Relaxed surfaces of TiCdSi2K2 (P-4m2)

Miller indices refer to the conventional cell with roughly a = 4.5 Å, c = 7.8 Å. A slab's termination, or an adsorbate's site, needn't be the most stable one. Unless it was free, the lattice is the bulk crystal's, which may come from another functional.

A (001) slab (2 Cd, 4 K, 4 Si and 2 Ti atoms), relaxed in r2SCAN:
12
Lattice="4.4359 0 0 0 4.4359 0 0 0 29.3607" pbc="T T F"
K 0 2.218 7.775
Si 2.218 0 9.225
Ti 0 0 10.638
Cd 2.218 2.218 10.646
Si 0 2.218 12.062
K 2.218 0 13.507
K 0 2.218 15.854
Si 2.218 0 17.298
Ti 0 0 18.723
Cd 2.218 2.218 18.715
Si 0 2.218 20.136
K 2.218 0 21.585
